Relaxed structures from a DFT study of interstitial H near the interface of Al2O3 on GaN(0001)

They can include metastable forms and reference structures, such as a clean host or a free molecule. Learned potentials proposed many of the starting structures, and made any amorphous part.

A periodic cell (Al52Ga75H5N75O79, charge -1), relaxed in r2SCAN:
286
Lattice="11.4785 0 0 -0.4415 11.47 0 -0.3313 -0.3754 23.6772" pbc="T T T"
N 7.861 5.496 0.03
N 0.793 10.086 0.023
N 8.74 2.456 0.095
N 2.526 4.006 0.073
N 10.953 4.788 0.113
N 6.963 8.551 0.138
N 6.54 0.172 0.211
N 0.336 1.689 0.172
N 4.749 6.262 0.154
N 1.685 7.063 0.237
N 3.906 9.363 0.178
N 10.046 7.831 0.28
N 9.153 10.885 0.273
Ga 5.161 1.483 0.662
Ga 2.159 2.195 0.688
Ga 7.356 3.737 0.667
Ga 4.312 4.47 0.745
Ga 2.545 10.626 0.734
Ga 8.3 0.733 0.836
Ga 10.474 3.011 0.755
Ga 1.224 5.245 0.793
Ga 9.576 6.005 0.797
Ga 6.554 6.749 0.766
Ga 3.482 7.57 0.808
Ga 0.343 8.357 0.823
Ga 5.672 9.829 0.812
Ga 10.966 11.338 0.782
Ga 8.684 9.079 0.876
N 5.194 1.454 2.645
N 2.117 2.216 2.65
N 10.503 2.985 2.7
N 7.4 3.74 2.661
N 4.312 4.5 2.701
N 1.231 5.276 2.731
N 9.616 6.027 2.742
N 6.533 6.796 2.721
N 3.441 7.568 2.74
N 5.658 9.864 2.744
N 2.547 10.632 2.694
N 10.957 11.386 2.721
N 8.29 0.704 2.758
N 0.359 8.34 2.754
N 8.728 9.096 2.793
Ga 3.439 0.953 3.322
Ga 0.358 1.715 3.337
Ga 5.646 3.228 3.326
Ga 6.512 0.195 3.357
Ga 8.731 2.495 3.36
Ga 2.553 3.989 3.353
Ga 10.945 4.761 3.378
Ga 7.845 5.511 3.357
Ga 4.767 6.283 3.356
Ga 1.677 7.056 3.39
Ga 10.066 7.814 3.388
Ga 6.962 8.577 3.401
Ga 3.88 9.363 3.354
Ga 0.8 10.123 3.39
Ga 9.178 10.893 3.378
N 6.524 0.196 5.302
N 3.438 0.969 5.27
N 0.356 1.728 5.283
N 8.747 2.486 5.311
N 5.653 3.246 5.281
N 2.549 4.004 5.305
N 10.948 4.769 5.323
N 7.857 5.536 5.303
N 4.766 6.307 5.304
N 1.669 7.061 5.333
N 10.077 7.826 5.332
N 6.979 8.601 5.338
N 3.886 9.364 5.295
N 0.794 10.13 5.329
N 9.18 10.895 5.315
Ga 11.382 -0.045 5.94
Ga 5.199 1.469 5.938
Ga 7.417 3.757 5.947
Ga 4.321 4.519 5.928
Ga 2.577 10.656 5.924
Ga 8.295 0.698 5.954
Ga 2.112 2.222 5.963
Ga 10.515 2.986 5.972
Ga 1.229 5.277 5.986
Ga 9.621 6.044 5.967
Ga 6.538 6.812 5.953
Ga 3.437 7.584 5.954
Ga 0.356 8.342 5.996
Ga 8.76 9.107 5.975
Ga 5.647 9.883 5.956
N 2.597 10.675 7.847
N -0.099 -0.024 7.867
N 8.301 0.691 7.902
N 5.199 1.482 7.878
N 2.107 2.225 7.919
N 10.52 2.984 7.926
N 7.426 3.766 7.889
N 4.321 4.537 7.869
N 1.219 5.279 7.943
N 9.623 6.049 7.908
N 6.551 6.836 7.892
N 3.429 7.596 7.896
N 8.789 9.11 7.92
N 5.651 9.897 7.899
N 0.372 8.368 7.955
Ga 6.523 0.222 8.547
Ga 8.744 2.474 8.533
Ga 5.649 3.263 8.501
Ga 2.576 4.005 8.549
Ga 4.774 6.33 8.5
Ga 7.003 8.637 8.522
Ga 3.872 9.386 8.527
Ga 0.821 10.204 8.461
Ga 3.447 0.967 8.571
Ga 0.355 1.708 8.622
Ga 10.912 4.776 8.583
Ga 7.858 5.553 8.559
Ga 1.678 7.071 8.61
Ga 10.094 7.809 8.624
Ga 9.212 10.902 8.562
N 0.922 10.585 10.318
N 5.652 3.29 10.424
N 4.795 6.356 10.419
N 6.508 0.262 10.495
N 3.486 1.01 10.519
N 8.736 2.466 10.47
N 2.629 3.962 10.511
N 7.801 5.533 10.515
N 7.018 8.69 10.452
N 3.856 9.395 10.471
N 9.244 10.904 10.514
N 0.339 1.749 10.617
N 10.87 4.767 10.559
N 1.735 6.924 10.556
N 10.044 7.711 10.553
H 0.737 9.632 10.749
Ga 1.234 5.166 11.032
Ga 5.651 9.929 11.047
Ga 10.455 2.978 11.139
Ga 7.397 3.735 11.055
Ga 4.39 4.588 11.061
Ga 6.527 6.895 11.069
Ga 3.458 7.604 11.101
Ga 8.833 9.11 11.099
Ga 8.297 0.676 11.161
Ga 5.198 1.566 11.166
Ga 2.147 2.219 11.2
Ga 2.622 10.716 11.185
Ga -0.075 -0.068 11.286
Ga 9.511 6.016 11.277
Ga 0.371 8.084 11.539
H 8.332 0.634 12.696
O 6.613 7.392 12.841
O 7.318 3.369 12.883
O 4.778 4.77 12.918
O 1.08 4.967 12.876
O 3.9 7.501 12.896
O 9.106 8.969 12.943
O 5.364 9.986 12.87
O 4.833 1.928 12.951
O 1.837 2.403 13.062
O 10.371 2.967 13.088
O 9.008 6.093 13.147
O -0.224 10.767 13.064
O 2.592 10.899 13.079
O 0.125 7.703 13.489
Al 5.61 3.308 13.747
Al 8.176 7.671 13.68
Al 0.486 3.516 13.805
Al 5.316 8.367 13.8
Al 8.715 2.876 13.889
Al 4.039 6.057 13.916
Al 4.195 10.872 13.914
Al 10.619 9.236 14.045
Al 0.83 6.244 14.071
Al 1.148 11.206 14.28
Al 2.841 2.413 14.546
O 8.635 1.305 14.76
O 2.463 6.116 14.792
O -0.342 5.113 14.868
Al 9.292 5.692 14.922
O 6.958 8.611 14.873
O 5.512 0.445 15.023
O 4.122 3.593 15.008
O 4.247 9.404 14.958
O 0.385 0.826 15.141
O 5.088 6.847 15.064
O 6.624 2.947 15.244
O 8.933 3.975 15.21
O 9.509 7.555 15.151
O 0.73 9.719 15.24
O 9.461 10.22 15.229
O 3.01 0.769 15.255
Al 10.13 0.484 15.367
O 1.363 3.142 15.388
Al 7.004 1.15 15.593
O 7.49 5.891 15.725
Al 7.968 9.615 15.95
Al 6.492 7.303 16.135
Al 7.436 4.176 16.324
Al 4.475 0.823 16.501
Al 2.425 6.458 16.524
Al 0.617 1.945 16.635
Al 4.051 9.135 16.642
O 7.254 11.074 16.556
Al 4.34 3.943 16.737
Al -0.194 5.003 16.653
O 2.558 8.196 16.833
O 10.319 1.38 16.867
O 0.749 6.41 16.878
Al 0.974 9.131 16.869
O 9.718 5.789 17.01
Al 9.579 7.574 17.023
O 7.943 8.276 17.131
O 6.13 1.409 17.216
O 3.807 2.354 17.298
O 5.907 4.479 17.406
O 3.239 5.196 17.445
O 5.3 8.033 17.351
O 10.775 8.845 17.42
O -0.055 3.499 17.534
O 3.956 10.727 17.454
O 8.491 3.778 17.804
Al 9.566 2.428 18.036
Al 7.143 0.343 18.076
O 1.497 1.372 18.12
O 1.551 9.847 18.471
Al 9.048 5.327 18.712
O 8.483 1.163 18.77
Al 3.296 2.308 18.983
O 9.688 7.217 19.028
Al 5.058 7.661 19.064
Al 10.261 9.265 19.102
Al 1.519 -0.037 19.206
Al 5.88 4.622 19.222
O 5.897 10.765 19.241
O 8.677 10.098 19.348
Al 4.081 10.635 19.348
O -0.638 10.987 19.3
Al 0.297 3.437 19.403
O 2.118 3.658 19.355
Al 2.918 5.303 19.375
O 4.638 5.999 19.445
O 3.733 8.796 19.426
O 10.555 2.162 19.528
O 10.698 4.936 19.472
O 1.664 6.628 19.452
O 3.39 0.589 19.6
Al 1.932 8.433 19.643
Al 9.852 0.466 19.676
O 4.793 3.257 19.69
O 7.525 5.196 19.716
Al -0.202 6.651 19.817
Al 7.108 9.657 19.847
O 6.489 8.068 19.933
O 0.112 8.49 20.076
O 1.571 -0.289 21.131
O 6.725 2.074 21.338
O 0.528 3.601 21.32
O 3.031 5.126 21.301
O 3.973 10.611 21.318
O 9.312 0.61 21.408
O 3.39 2.273 21.549
O 5.8 4.761 21.528
O 2.033 8.64 21.466
Al 5.233 2.927 21.562
O 8.957 3.848 21.575
O 10.788 6.312 21.56
O 7.234 9.743 21.62
Al 3.159 0.446 21.669
Al 7.598 5.123 21.654
O 8.019 6.912 21.721
O 4.823 7.636 21.739
O 10.02 9.253 21.733
Al 0.467 9.582 21.756
Al 8.345 2.121 21.885
Al 2.228 3.632 21.867
Al 10.602 4.513 21.908
Al 6.626 8.057 21.882
Al 4.471 5.889 21.969
Al 3.658 8.995 22.003
Al 9.627 7.518 22.134
Al 8.754 10.462 22.135
H -0.017 1.294 22.827
H 6.242 -0.231 22.867
H 1.349 6.714 22.895
N 3.092 0.507 23.639
N 5.258 2.864 23.637

A periodic cell (Al52Ga75H5N75O79, net moment 1 μB), relaxed in r2SCAN:
286
Lattice="11.4785 0 0 -0.4415 11.47 0 -0.3313 -0.3754 23.6772" pbc="T T T"
N 7.863 5.498 0.033
N 0.794 10.089 0.029
N 8.742 2.458 0.104
N 2.526 4.007 0.075
N 10.955 4.787 0.118
N 6.964 8.555 0.144
N 6.541 0.174 0.225
N 0.337 1.689 0.184
N 4.749 6.265 0.163
N 1.685 7.063 0.245
N 3.906 9.366 0.183
N 10.046 7.833 0.286
N 9.155 10.889 0.279
Ga 5.161 1.485 0.667
Ga 2.159 2.195 0.696
Ga 7.356 3.739 0.669
Ga 4.314 4.469 0.747
Ga 2.546 10.628 0.738
Ga 8.301 0.733 0.845
Ga 10.476 3.01 0.763
Ga 1.225 5.244 0.796
Ga 9.577 6.004 0.798
Ga 6.557 6.751 0.767
Ga 3.483 7.574 0.812
Ga 0.344 8.358 0.827
Ga 5.671 9.829 0.82
Ga 10.967 11.338 0.791
Ga 8.685 9.084 0.88
N 5.188 1.444 2.656
N 2.114 2.203 2.666
N 10.505 2.974 2.714
N 7.398 3.73 2.668
N 4.309 4.491 2.708
N 1.23 5.264 2.737
N 9.615 6.016 2.747
N 6.533 6.788 2.726
N 3.439 7.564 2.749
N 2.543 10.624 2.701
N 10.956 11.376 2.733
N 8.29 0.693 2.771
N 0.357 8.331 2.761
N 8.725 9.091 2.802
N 5.652 9.856 2.756
Ga 3.435 0.938 3.336
Ga 5.643 3.216 3.327
Ga 6.51 0.187 3.361
Ga 0.356 1.699 3.352
Ga 8.729 2.486 3.364
Ga 2.551 3.977 3.354
Ga 10.944 4.75 3.381
Ga 7.843 5.499 3.355
Ga 4.765 6.274 3.352
Ga 1.675 7.045 3.387
Ga 10.061 7.803 3.384
Ga 6.959 8.569 3.4
Ga 3.872 9.358 3.364
Ga 0.798 10.113 3.395
Ga 9.181 10.885 3.392
N 6.521 0.181 5.31
N 3.427 0.936 5.295
N 0.35 1.693 5.31
N 8.743 2.469 5.32
N 5.646 3.223 5.288
N 2.543 3.981 5.312
N 10.945 4.747 5.335
N 7.852 5.515 5.307
N 4.762 6.288 5.305
N 1.667 7.04 5.335
N 10.066 7.806 5.333
N 6.97 8.586 5.342
N 3.87 9.355 5.315
N 0.787 10.105 5.338
N 9.187 10.88 5.339
Ga 5.189 1.446 5.943
Ga 7.41 3.736 5.947
Ga 4.318 4.498 5.921
Ga 6.534 6.793 5.945
Ga 3.435 7.565 5.944
Ga 11.393 -0.084 5.984
Ga 8.291 0.68 5.956
Ga 2.107 2.199 5.968
Ga 10.512 2.961 5.974
Ga 1.228 5.257 5.981
Ga 9.614 6.023 5.962
Ga 0.347 8.319 5.98
Ga 8.75 9.09 5.969
Ga 5.638 9.868 5.952
Ga 2.548 10.628 5.966
N -0.073 -0.095 7.939
N 8.296 0.667 7.908
N 5.178 1.448 7.889
N 2.1 2.196 7.929
N 10.522 2.949 7.935
N 7.418 3.738 7.896
N 4.316 4.509 7.865
N 9.612 6.021 7.912
N 6.545 6.811 7.889
N 3.43 7.571 7.892
N 0.351 8.31 7.932
N 8.771 9.088 7.919
N 5.638 9.879 7.898
N 2.538 10.627 7.913
N 1.22 5.254 7.951
Ga 6.515 0.201 8.547
Ga 8.74 2.449 8.536
Ga 5.638 3.232 8.498
Ga 2.575 3.974 8.537
Ga 4.772 6.298 8.483
Ga 6.984 8.613 8.508
Ga 3.868 9.361 8.528
Ga 3.426 0.928 8.579
Ga 0.353 1.668 8.623
Ga 10.907 4.746 8.573
Ga 7.847 5.526 8.553
Ga 1.68 7.051 8.563
Ga 10.073 7.787 8.584
Ga 0.793 10.084 8.597
Ga 9.197 10.878 8.571
N 5.636 3.253 10.424
N 4.784 6.321 10.405
N 6.997 8.662 10.441
N 6.493 0.247 10.494
N 3.403 0.921 10.535
N 8.742 2.451 10.473
N 2.604 3.97 10.501
N 10.877 4.741 10.548
N 7.82 5.533 10.515
N 1.7 7.017 10.543
N 10.085 7.756 10.54
N 3.864 9.375 10.467
N 9.22 10.887 10.519
N 0.35 1.637 10.622
N 0.799 10.03 10.555
Ga 7.396 3.719 11.045
Ga 1.226 5.21 10.996
Ga 5.642 9.919 11.046
Ga 10.476 2.927 11.133
Ga 4.381 4.557 11.059
Ga 6.515 6.867 11.065
Ga 3.486 7.59 11.079
Ga 8.782 9.108 11.086
Ga 8.283 0.668 11.171
Ga 5.152 1.518 11.16
Ga 2.129 2.209 11.204
Ga 2.539 10.603 11.202
Ga 9.542 6.023 11.27
Ga 0.364 8.245 11.253
Ga -0.508 11.274 11.287
H 2.12 8.802 12.604
H 8.316 0.615 12.705
O 1.097 5.027 12.83
O 6.597 7.382 12.831
O 4.815 1.922 12.939
O 7.321 3.372 12.871
O 4.777 4.768 12.905
O 3.918 7.482 12.879
O 9.074 8.973 12.919
O 5.348 9.988 12.865
O 1.838 2.457 13.047
O 10.392 3 13.073
O 9.038 6.129 13.13
O -0.235 10.707 13.084
O 2.573 10.896 13.098
O 0.183 7.833 13.176
Al 5.608 3.306 13.733
Al 8.152 7.674 13.659
Al 0.502 3.588 13.783
Al 5.31 8.373 13.8
Al 8.728 2.902 13.877
Al 4.035 6.047 13.92
Al 0.829 6.367 13.939
Al 4.195 10.895 13.921
Al 10.566 9.213 14.064
Al 1.131 11.167 14.308
Al 2.829 2.42 14.541
O 8.641 1.333 14.748
O 2.427 6.203 14.749
O -0.298 5.227 14.823
Al 9.334 5.732 14.91
O 6.965 8.619 14.852
O 5.522 0.471 15.017
O 4.11 3.616 14.989
O 4.252 9.417 14.956
O 5.085 6.848 15.063
O 9.637 7.624 15.101
O 0.398 0.803 15.157
O 3.017 0.774 15.246
O 6.636 2.98 15.226
O 8.97 4.012 15.181
O 0.717 9.647 15.227
O 9.439 10.248 15.214
Al 10.13 0.507 15.367
O 1.344 3.162 15.362
Al 7.013 1.179 15.591
O 7.528 5.94 15.653
Al 7.957 9.641 15.942
Al 6.502 7.316 16.125
Al 7.457 4.22 16.287
Al 4.484 0.848 16.501
Al 2.42 6.498 16.499
Al 0.615 1.976 16.631
Al -0.16 5.059 16.626
Al 4.069 9.163 16.648
O 7.249 11.096 16.555
Al 4.344 3.974 16.721
O 10.316 1.436 16.845
O 2.583 8.224 16.834
O 0.745 6.492 16.89
Al 0.978 9.116 16.884
O 9.73 5.825 16.958
Al 9.619 7.611 17.016
O 7.968 8.273 17.083
O 6.139 1.443 17.208
O 3.812 2.382 17.282
O 5.324 8.06 17.343
O 5.92 4.531 17.368
O 3.229 5.224 17.409
O 10.769 8.904 17.428
O -0.023 3.551 17.509
O 3.97 10.755 17.452
O 8.498 3.82 17.772
Al 9.555 2.461 18.029
Al 7.14 0.371 18.077
O 1.498 1.393 18.109
O 1.555 9.862 18.471
Al 9.058 5.362 18.692
O 8.486 1.191 18.761
Al 3.306 2.331 18.974
O 9.696 7.228 18.998
Al 5.067 7.682 19.058
Al 10.265 9.304 19.111
Al 1.525 -0.015 19.203
Al 5.891 4.644 19.197
O 5.899 10.796 19.247
O 2.131 3.682 19.341
O 8.675 10.123 19.347
O -0.636 11.021 19.307
Al 0.306 3.47 19.384
O 10.704 4.963 19.448
Al 2.923 5.327 19.368
O 4.644 6.015 19.418
O 3.741 8.815 19.42
Al 4.084 10.656 19.353
O 10.558 2.198 19.505
O 1.67 6.647 19.453
O 3.392 0.61 19.593
Al 1.938 8.451 19.647
Al 9.856 0.502 19.676
O 4.809 3.276 19.67
O 7.534 5.213 19.703
Al -0.198 6.67 19.813
O 6.494 8.095 19.932
Al 7.107 9.689 19.861
O 0.111 8.507 20.074
O 1.577 -0.275 21.133
O 6.73 2.087 21.339
O 0.535 3.625 21.307
O 3.041 5.139 21.298
O 3.973 10.625 21.319
O 9.319 0.629 21.409
O 3.401 2.289 21.544
O 5.804 4.776 21.527
O 2.036 8.654 21.467
Al 5.239 2.942 21.553
O 8.961 3.858 21.576
Al 7.602 5.133 21.647
O 10.784 6.321 21.554
O 7.237 9.76 21.631
Al 3.162 0.461 21.673
O 8.02 6.923 21.721
O 4.827 7.645 21.739
O 10.022 9.264 21.735
Al 0.472 9.595 21.76
Al 8.346 2.134 21.893
Al 2.233 3.646 21.865
Al 10.606 4.521 21.912
Al 6.629 8.07 21.884
Al 4.475 5.898 21.978
Al 3.662 9.006 22.006
Al 9.628 7.527 22.138
Al 8.76 10.478 22.139
H -0.015 1.292 22.839
H 6.245 -0.23 22.881
H 1.351 6.714 22.902
N 3.093 0.513 23.645
N 5.261 2.867 23.643

A periodic cell (Al52Ga75H5N75O79, net moment 1 μB), relaxed in r2SCAN:
286
Lattice="11.4785 0 0 -0.4415 11.47 0 -0.3313 -0.3754 23.6772" pbc="T T T"
N 7.863 5.495 0.038
N 0.795 10.085 0.036
N 8.741 2.455 0.11
N 2.526 4.002 0.076
N 10.954 4.782 0.126
N 6.541 0.171 0.231
N 0.336 1.685 0.19
N 4.75 6.261 0.169
N 6.965 8.552 0.151
N 3.908 9.363 0.19
N 1.684 7.059 0.251
N 10.046 7.831 0.292
N 9.157 10.889 0.281
Ga 5.16 1.482 0.672
Ga 2.158 2.192 0.7
Ga 7.355 3.736 0.675
Ga 4.312 4.464 0.749
Ga 2.546 10.624 0.743
Ga 10.474 3.006 0.772
Ga 1.225 5.239 0.8
Ga 9.576 6.002 0.804
Ga 6.557 6.748 0.773
Ga 3.482 7.57 0.816
Ga 0.343 8.354 0.833
Ga 5.672 9.826 0.828
Ga 10.967 11.335 0.798
Ga 8.301 0.73 0.851
Ga 8.686 9.084 0.884
N 5.183 1.441 2.661
N 2.107 2.2 2.67
N 10.498 2.97 2.722
N 7.394 3.727 2.674
N 4.304 4.488 2.711
N 1.224 5.259 2.741
N 6.529 6.786 2.732
N 2.538 10.619 2.707
N 10.951 11.373 2.74
N 8.286 0.691 2.777
N 9.609 6.013 2.753
N 3.435 7.559 2.751
N 0.352 8.328 2.768
N 8.722 9.091 2.806
N 5.649 9.854 2.763
Ga 3.429 0.936 3.337
Ga 5.637 3.214 3.331
Ga 6.506 0.185 3.368
Ga 0.349 1.695 3.361
Ga 8.722 2.483 3.374
Ga 2.545 3.973 3.359
Ga 10.938 4.747 3.387
Ga 7.837 5.496 3.362
Ga 4.761 6.27 3.356
Ga 1.672 7.039 3.388
Ga 10.053 7.802 3.389
Ga 6.957 8.567 3.407
Ga 3.868 9.353 3.365
Ga 0.792 10.111 3.402
Ga 9.176 10.884 3.401
N 6.512 0.18 5.318
N 3.416 0.935 5.294
N 0.337 1.688 5.32
N 8.731 2.467 5.33
N 5.637 3.223 5.29
N 2.533 3.976 5.317
N 10.934 4.744 5.341
N 7.841 5.513 5.313
N 4.755 6.286 5.309
N 1.661 7.033 5.334
N 10.052 7.805 5.338
N 6.966 8.585 5.349
N 3.865 9.349 5.315
N 0.777 10.101 5.348
N 9.178 10.88 5.349
Ga 5.176 1.448 5.942
Ga 4.308 4.495 5.925
Ga 3.427 7.561 5.947
Ga 11.381 -0.088 6
Ga 8.282 0.678 5.972
Ga 2.093 2.194 5.975
Ga 10.498 2.959 5.986
Ga 7.397 3.735 5.955
Ga 1.218 5.252 5.984
Ga 9.603 6.021 5.966
Ga 6.525 6.793 5.952
Ga 0.338 8.306 5.972
Ga 8.742 9.094 5.985
Ga 5.631 9.865 5.954
Ga 2.547 10.625 5.957
N 8.281 0.667 7.926
N 5.155 1.454 7.886
N 2.077 2.19 7.934
N 10.5 2.947 7.946
N 7.397 3.741 7.905
N 4.301 4.508 7.868
N 9.595 6.022 7.916
N 6.532 6.816 7.896
N 3.417 7.567 7.896
N 0.34 8.288 7.921
N 8.764 9.101 7.938
N 5.626 9.876 7.899
N 2.541 10.622 7.902
N -0.08 -0.11 7.963
N 1.206 5.249 7.954
Ga 6.486 0.202 8.542
Ga 5.618 3.231 8.507
Ga 2.559 3.968 8.538
Ga 4.759 6.296 8.486
Ga 6.975 8.619 8.519
Ga 3.863 9.354 8.533
Ga 0.802 10.058 8.538
Ga 3.407 0.926 8.575
Ga 8.717 2.453 8.55
Ga 10.893 4.748 8.575
Ga 7.832 5.529 8.558
Ga 1.671 7.04 8.571
Ga 10.058 7.789 8.586
Ga 9.188 10.892 8.624
Ga 0.326 1.659 8.653
N 5.605 3.254 10.438
N 4.771 6.318 10.409
N 6.404 0.254 10.478
N 3.361 0.92 10.532
N 8.698 2.468 10.49
N 2.59 3.967 10.496
N 7.8 5.544 10.522
N 10.059 7.768 10.543
N 6.982 8.669 10.451
N 3.853 9.361 10.473
N 0.909 9.888 10.504
N 0.3 1.683 10.627
N 10.858 4.779 10.55
N 1.696 7.006 10.556
N 9.149 10.917 10.573
H 0.181 10.537 10.767
Ga 1.217 5.2 11.004
Ga 10.435 2.984 11.143
Ga 7.361 3.737 11.054
Ga 4.354 4.56 11.07
Ga 6.496 6.877 11.065
Ga 3.481 7.58 11.088
Ga 8.768 9.128 11.106
Ga 5.622 9.92 11.058
Ga 8.163 0.696 11.186
Ga 5.091 1.533 11.176
Ga 2.076 2.205 11.181
Ga 2.568 10.609 11.213
Ga 9.516 6.036 11.278
Ga 0.33 8.178 11.269
Ga 10.832 0.306 11.901
H 7.998 0.61 12.716
O 1.134 5.019 12.84
O 6.571 7.384 12.833
O 7.301 3.392 12.88
O 4.77 4.791 12.911
O 3.872 7.514 12.893
O 9.075 8.954 12.934
O 5.329 9.997 12.875
O 4.718 1.976 12.964
O 1.824 2.431 13.02
O 10.384 3.11 13.088
O 9.029 6.137 13.145
O -0.164 10.577 13.069
O 2.575 10.812 13.086
O 0.227 7.812 13.165
Al 8.126 7.668 13.659
Al 5.604 3.329 13.751
Al 0.536 3.583 13.791
Al 5.293 8.389 13.806
Al 8.725 2.935 13.889
Al 4.035 6.073 13.919
Al 0.862 6.359 13.947
Al 4.172 10.898 13.952
Al 10.581 9.148 14.093
Al 1.161 11.082 14.316
Al 2.906 2.366 14.447
O 8.671 1.347 14.733
O -0.265 5.238 14.849
O 2.445 6.19 14.773
Al 9.359 5.745 14.922
O 6.974 8.625 14.851
O 5.562 0.48 14.997
O 4.135 3.599 14.993
O 4.263 9.426 14.983
O 0.445 0.75 15.148
O 5.088 6.865 15.065
O 9.671 7.631 15.114
O 3.086 0.715 15.194
O 6.664 2.986 15.225
O 8.978 4.035 15.197
O 0.736 9.573 15.248
O 9.46 10.252 15.204
Al 10.164 0.512 15.344
O 1.409 3.113 15.33
Al 7.046 1.184 15.58
O 7.538 5.957 15.665
Al 7.977 9.648 15.93
Al 6.508 7.33 16.13
Al 7.466 4.232 16.294
Al 4.523 0.842 16.494
Al 2.445 6.497 16.515
O 7.273 11.102 16.545
Al 0.667 1.981 16.609
Al 4.343 3.957 16.722
Al -0.137 5.102 16.652
Al 4.09 9.166 16.673
O 10.358 1.48 16.801
O 0.757 6.56 16.892
O 2.626 8.21 16.866
Al 0.983 9.037 16.904
O 9.743 5.838 16.971
Al 9.619 7.621 17.036
O 7.976 8.289 17.083
O 6.166 1.445 17.2
O 3.827 2.36 17.278
O 5.922 4.524 17.367
O 3.224 5.204 17.419
O 5.345 8.062 17.358
O 10.764 8.91 17.448
O 0.05 3.58 17.496
O 3.996 10.761 17.465
O 8.515 3.824 17.775
Al 9.57 2.458 18.008
Al 7.159 0.365 18.069
O 1.527 1.383 18.101
O 1.561 9.837 18.476
O 8.515 1.183 18.736
Al 9.064 5.362 18.702
Al 3.304 2.313 18.963
O 9.695 7.227 19.017
Al 5.079 7.678 19.07
Al 10.275 9.31 19.129
Al 1.542 -0.03 19.194
Al 5.894 4.636 19.196
O 5.919 10.802 19.252
O -0.622 11.026 19.31
Al 0.32 3.477 19.375
O 2.145 3.669 19.359
O 10.717 4.966 19.44
Al 2.933 5.316 19.38
O 4.651 6.011 19.419
O 3.757 8.816 19.435
O 8.687 10.128 19.366
Al 4.104 10.657 19.366
O 10.576 2.204 19.481
O 1.677 6.639 19.462
O 3.4 0.599 19.602
Al 9.873 0.509 19.678
O 4.811 3.269 19.669
O 7.536 5.208 19.705
Al 1.953 8.444 19.659
Al -0.194 6.669 19.826
O 6.506 8.096 19.942
Al 7.118 9.69 19.87
O 0.119 8.502 20.088
O 1.586 -0.287 21.136
O 6.734 2.084 21.34
O 0.536 3.624 21.308
O 3.048 5.134 21.304
O 3.987 10.624 21.331
O 9.328 0.636 21.409
O 5.807 4.769 21.532
O 2.046 8.646 21.477
O 3.408 2.282 21.554
Al 5.24 2.937 21.553
O 8.964 3.856 21.578
O 10.784 6.314 21.562
O 7.241 9.761 21.64
Al 3.167 0.455 21.678
Al 7.603 5.13 21.651
O 8.023 6.919 21.728
O 4.834 7.639 21.745
O 10.026 9.262 21.739
Al 0.48 9.589 21.767
Al 8.347 2.133 21.9
Al 2.236 3.639 21.863
Al 10.609 4.515 21.923
Al 6.635 8.069 21.891
Al 4.481 5.893 21.986
Al 3.671 9.003 22.013
Al 9.63 7.525 22.144
Al 8.767 10.481 22.14
H -0.019 1.289 22.846
H 6.245 -0.235 22.887
H 1.349 6.71 22.907
N 5.261 2.863 23.648
N 3.092 0.508 23.652
